Relaxed structures from a DFT study of an ordered monolayer of the alcohol C4H10O (R-OH → RO* + H*, R = butyl, H* on a surface anion) on bare monoclinic HfO2(-111)

They can include metastable forms, forms that only their symmetry keeps from distorting, and reference structures, such as a clean host or a free molecule. Many lattices were held, and may come from another functional. Learned potentials proposed many of the starting structures, and made any amorphous part.

A slab (8 C, 20 H, 12 Hf and 26 O atoms), relaxed in rev-vdW-DF2 with the first 12 atoms held:
66
Lattice="6.2653 3.6776 0 -5.6051 3.6776 0 0 0 36" pbc="T T F"
O -3.946 3.174 1
O 4.985 4.093 1.448
O -1.22 4.177 1.553
Hf -2.428 2.306 1.904
O 2.559 4.306 1.949
O 1.771 1.988 2.135
Hf 3.791 2.556 2.16
Hf 0.645 3.773 2.445
Hf -5.026 3.994 2.425
O 0.221 5.776 2.943
O -0.571 2.208 3.154
O -3.358 3.061 3.492
O 3.735 2.925 4.135
O 1.041 3.848 4.5
O 0.233 0.273 4.736
Hf -0.125 5.706 5.063
O -1.4 4.102 5.181
Hf -0.276 2.258 5.259
Hf -3.348 3.498 5.481
O -2.203 1.68 5.593
Hf 2.78 3.787 5.78
O 1.784 1.831 6.053
O 1.63 5.598 6.281
O 4.469 2.848 6.656
O -0.174 2.816 7.26
O -3.017 3.597 7.609
O 2.428 3.699 7.924
Hf 1.497 1.738 8.18
O 0.189 0.183 8.366
Hf 2.025 5.719 8.507
Hf 4.488 3.258 8.68
Hf -1.235 3.533 8.761
O 0.098 5.112 8.821
O -2.21 1.633 9.053
O -2.362 5.318 9.297
O 0.302 2.515 9.877
H -0.077 1.733 10.339
O 2.001 6.306 10.525
O 5.214 3.397 10.85
H 0.616 6.748 10.808
H -2.801 3.912 11.266
H -2.436 2.166 11.378
H 2.596 2.393 11.386
C -3.246 2.914 11.477
H 2.862 4.101 11.689
C 4.596 2.862 12.048
C 3.091 3.094 12.074
H -0.786 5.455 12.107
H 0.553 2.19 12.878
C -3.771 2.906 12.909
H 5.077 3.349 12.918
H 1.853 5.697 13.048
H -4.414 3.789 13.077
H 0.622 3.944 13.076
C 2.514 2.935 13.483
C 0.987 2.992 13.497
H -1.932 3.707 13.731
H -2.055 1.953 13.804
H 2.848 1.976 13.916
C -2.639 2.882 13.936
H 2.924 3.72 14.145
H 0.583 2.895 14.517
C -3.146 2.978 15.373
H -3.698 3.919 15.537
H 2.43 5.826 15.604
H -2.32 2.942 16.101

A slab (8 C, 20 H, 12 Hf and 26 O atoms), relaxed in rev-vdW-DF2 with the first 12 atoms held:
66
Lattice="6.2653 3.6776 0 -5.6051 3.6776 0 0 0 36" pbc="T T F"
O -3.946 3.174 1
O 4.985 4.093 1.448
O -1.22 4.177 1.553
Hf -2.428 2.306 1.904
O 2.559 4.306 1.949
O 1.771 1.988 2.135
Hf 3.791 2.556 2.16
Hf 0.645 3.773 2.445
Hf -5.026 3.994 2.425
O 0.221 5.776 2.943
O -0.571 2.208 3.154
O -3.358 3.061 3.492
O 3.731 2.915 4.137
O 1.039 3.844 4.502
O 0.233 0.271 4.736
Hf -0.127 5.705 5.067
O -1.396 4.101 5.203
Hf -0.276 2.254 5.259
Hf -3.349 3.491 5.48
O -2.209 1.677 5.573
Hf 2.783 3.784 5.783
O 1.787 1.827 6.058
O 1.627 5.594 6.279
O 4.479 2.868 6.661
O -0.201 2.751 7.271
O -3.031 3.579 7.609
O 2.428 3.691 7.929
Hf 1.488 1.722 8.182
O 0.2 0.178 8.453
Hf 2.019 5.703 8.511
Hf 4.487 3.251 8.699
Hf -1.245 3.515 8.764
O 0.073 5.105 8.762
O -2.206 1.633 9.067
O -2.374 5.296 9.302
O 0.377 2.606 9.874
H 0.9 3.262 10.377
O 1.906 6.028 10.576
H 0.506 6.607 10.841
O 5.109 3.222 10.885
H -2.953 3.713 11.294
H -2.487 1.994 11.396
H 2.497 2.173 11.417
C -3.339 2.692 11.513
H 2.803 3.88 11.772
H -0.893 5.185 12.014
C -1.096 6.276 12.041
C 3.01 2.852 12.116
H 0.477 1.978 12.859
H 5.009 3.009 12.94
C -3.843 2.656 12.953
H 1.789 5.438 13.082
H -4.493 3.528 13.15
H 0.557 3.709 13.229
C 0.919 2.717 13.549
C 2.446 2.653 13.525
H -2.12 1.682 13.811
H -1.986 3.434 13.756
H 2.777 1.676 13.918
C -2.696 2.613 13.963
H 2.869 3.411 14.208
H 0.518 2.529 14.557
C -3.178 2.699 15.41
H -3.717 3.643 15.593
H 2.393 5.552 15.644
H -2.341 2.646 16.124

A slab (8 C, 20 H, 12 Hf and 26 O atoms), relaxed in rev-vdW-DF2 with the first 12 atoms held:
66
Lattice="6.2653 3.6776 0 -5.6051 3.6776 0 0 0 36" pbc="T T F"
O -3.946 3.174 1
O 4.985 4.093 1.448
O -1.22 4.177 1.553
Hf -2.428 2.306 1.904
O 2.559 4.306 1.949
O 1.771 1.988 2.135
Hf 3.791 2.556 2.16
Hf 0.645 3.773 2.445
Hf -5.026 3.994 2.425
O 0.221 5.776 2.943
O -0.571 2.208 3.154
O -3.358 3.061 3.492
O 3.732 2.919 4.137
O 1.039 3.846 4.501
O 0.233 0.27 4.737
Hf -0.127 5.704 5.066
O -1.4 4.101 5.198
Hf -0.276 2.255 5.255
Hf -3.351 3.488 5.483
O -2.208 1.677 5.577
Hf 2.779 3.788 5.783
O 1.79 1.824 6.053
O 1.624 5.593 6.287
O 4.482 2.867 6.66
O -0.186 2.777 7.257
O -3.036 3.572 7.616
O 2.42 3.694 7.924
Hf 1.49 1.73 8.171
O 0.21 0.165 8.455
Hf 2.015 5.695 8.541
Hf 4.483 3.252 8.689
Hf -1.244 3.524 8.753
O 0.088 5.091 8.8
O -2.214 1.622 9.071
O -2.363 5.315 9.265
O 0.3 2.517 9.865
H -0.092 1.737 10.316
O 1.935 6.088 10.638
H -2.427 3.227 10.867
O 5.159 3.317 10.864
H 0.524 6.583 10.851
H 2.527 2.41 11.235
C -3.423 3.218 11.371
H -3.78 4.266 11.365
H 2.74 4.11 11.604
C 2.959 3.094 11.975
C 4.458 2.871 12.057
H -0.929 5.474 12.207
H 0.371 2.085 12.66
H 0.428 3.847 12.748
H -2.639 1.817 12.836
C -3.125 2.806 12.814
H 4.88 3.422 12.918
H -2.36 3.522 13.174
C 0.764 2.927 13.252
C 2.291 2.883 13.336
H 1.24 5.713 13.494
H -4.861 3.788 13.636
H 2.607 1.913 13.764
C -4.318 2.834 13.766
H 2.647 3.651 14.047
H 0.299 2.887 14.25
C -3.902 2.688 15.23
H 2.925 5.432 15.396
H -3.25 3.523 15.538
H 1.491 6.355 15.901

A slab (4 C, 10 H, 12 Hf and 25 O atoms), relaxed in rev-vdW-DF2 with the first 12 atoms held:
51
Lattice="6.2653 3.6776 0 -5.6051 3.6776 0 0 0 36" pbc="T T F"
O -3.946 3.174 1
O 4.985 4.093 1.448
O -1.22 4.177 1.553
Hf -2.428 2.306 1.904
O 2.559 4.306 1.949
O 1.771 1.988 2.135
Hf 3.791 2.556 2.16
Hf 0.645 3.773 2.445
Hf -5.026 3.994 2.425
O 0.221 5.776 2.943
O -0.571 2.208 3.154
O -3.358 3.061 3.492
O 3.719 2.881 4.135
O 1.025 3.83 4.499
O 0.238 0.271 4.725
Hf -0.118 5.698 5.047
Hf -0.278 2.235 5.274
O -1.379 4.102 5.29
O -2.226 1.679 5.53
Hf -3.351 3.485 5.496
Hf 2.758 3.792 5.76
O 1.791 1.809 6.089
O 1.624 5.595 6.256
O 4.529 2.981 6.605
O -0.253 2.57 7.315
O -3.073 3.536 7.67
O 2.423 3.652 7.866
Hf 1.472 1.691 8.256
O -0.005 5.073 8.503
Hf 4.493 3.206 8.576
Hf 1.995 5.61 8.579
Hf -1.255 3.469 8.785
O -5.363 3.782 8.757
O -2.19 1.564 9.117
O -2.343 5.338 9.343
O 0.419 2.725 9.862
H 0.935 3.495 10.255
O 1.727 5.075 10.508
H -2.699 3.291 11.279
H -5.124 3.881 11.428
H 3.453 4.506 11.525
C 2.535 5.11 11.679
H 2.214 1.947 12.035
C -3.337 2.85 12.077
C -4.515 3.788 12.343
H 1.964 4.644 12.506
C 1.548 1.498 12.79
H 0.693 2.179 12.926
H -2.69 2.789 12.973
H 1.099 7.012 13.113
H 2.101 1.449 13.743

A slab (4 C, 10 H, 12 Hf and 25 O atoms), relaxed in rev-vdW-DF2 with the first 12 atoms held:
51
Lattice="6.2653 3.6776 0 -5.6051 3.6776 0 0 0 36" pbc="T T F"
O -3.946 3.174 1
O 4.985 4.093 1.448
O -1.22 4.177 1.553
Hf -2.428 2.306 1.904
O 2.559 4.306 1.949
O 1.771 1.988 2.135
Hf 3.791 2.556 2.16
Hf 0.645 3.773 2.445
Hf -5.026 3.994 2.425
O 0.221 5.776 2.943
O -0.571 2.208 3.154
O -3.358 3.061 3.492
O 3.719 2.88 4.135
O 1.025 3.83 4.499
O 0.237 0.271 4.725
Hf -0.119 5.698 5.047
Hf -0.28 2.234 5.273
O -1.379 4.102 5.292
O -2.228 1.679 5.529
Hf -3.352 3.486 5.497
Hf 2.757 3.791 5.761
O 1.79 1.808 6.09
O 1.624 5.594 6.257
O 4.529 2.984 6.606
O -0.255 2.565 7.316
O -3.076 3.534 7.67
O 2.423 3.65 7.866
Hf 1.469 1.689 8.259
O -0.009 5.072 8.498
Hf 4.49 3.204 8.577
Hf 1.993 5.607 8.578
Hf -1.256 3.469 8.784
O -5.364 3.778 8.765
O -2.195 1.566 9.121
O -2.345 5.336 9.344
O 0.415 2.724 9.861
H 0.932 3.498 10.251
O 1.72 5.05 10.502
H -2.838 3.353 11.313
H -5.287 3.782 11.483
H 3.475 4.557 11.507
C 2.522 5.1 11.676
H 1.922 1.945 12.143
C -3.437 2.853 12.104
C -4.674 3.703 12.398
H 1.979 4.58 12.489
C 1.294 1.427 12.886
H 0.393 2.042 13.046
H -2.783 2.815 12.997
H 0.971 6.863 13.153
H 1.855 1.387 13.835

A slab (4 C, 10 H, 12 Hf and 25 O atoms), relaxed in rev-vdW-DF2 with the first 12 atoms held:
51
Lattice="6.2653 3.6776 0 -5.6051 3.6776 0 0 0 36" pbc="T T F"
O -3.946 3.174 1
O 4.985 4.093 1.448
O -1.22 4.177 1.553
Hf -2.428 2.306 1.904
O 2.559 4.306 1.949
O 1.771 1.988 2.135
Hf 3.791 2.556 2.16
Hf 0.645 3.773 2.445
Hf -5.026 3.994 2.425
O 0.221 5.776 2.943
O -0.571 2.208 3.154
O -3.358 3.061 3.492
O 3.735 2.914 4.139
O 1.043 3.856 4.511
O 0.231 0.271 4.745
Hf -0.138 5.713 5.073
O -1.404 4.105 5.165
Hf -0.277 2.267 5.267
Hf -3.338 3.52 5.467
O -2.217 1.689 5.594
Hf 2.824 3.75 5.797
O 1.758 1.844 6.058
O 1.627 5.587 6.3
O 4.483 2.836 6.681
O -0.226 2.793 7.286
O -3.05 3.623 7.57
O 2.416 3.683 7.94
Hf 1.467 1.745 8.205
Hf 1.947 5.703 8.343
O 0.204 0.16 8.51
Hf -1.296 3.536 8.794
Hf 4.451 3.276 8.893
O 0.089 5.115 8.906
O -2.405 1.755 9.162
O -2.415 5.276 9.33
O 0.245 2.51 9.882
H -0.08 1.75 10.414
H -4.419 3.049 10.816
O 4.788 3.431 10.83
H 1.769 5.017 11.354
H -0.774 5.188 11.608
H -2.211 2.203 11.747
C 1.885 6.061 11.707
C -0.661 6.246 11.933
C -3.029 2.551 12.396
C 0.698 6.423 12.603
H 4.138 2.771 12.667
H -2.851 3.603 12.672
H 0.136 0.116 12.944
H 3.277 5.628 13.32
H 0.725 5.789 13.51
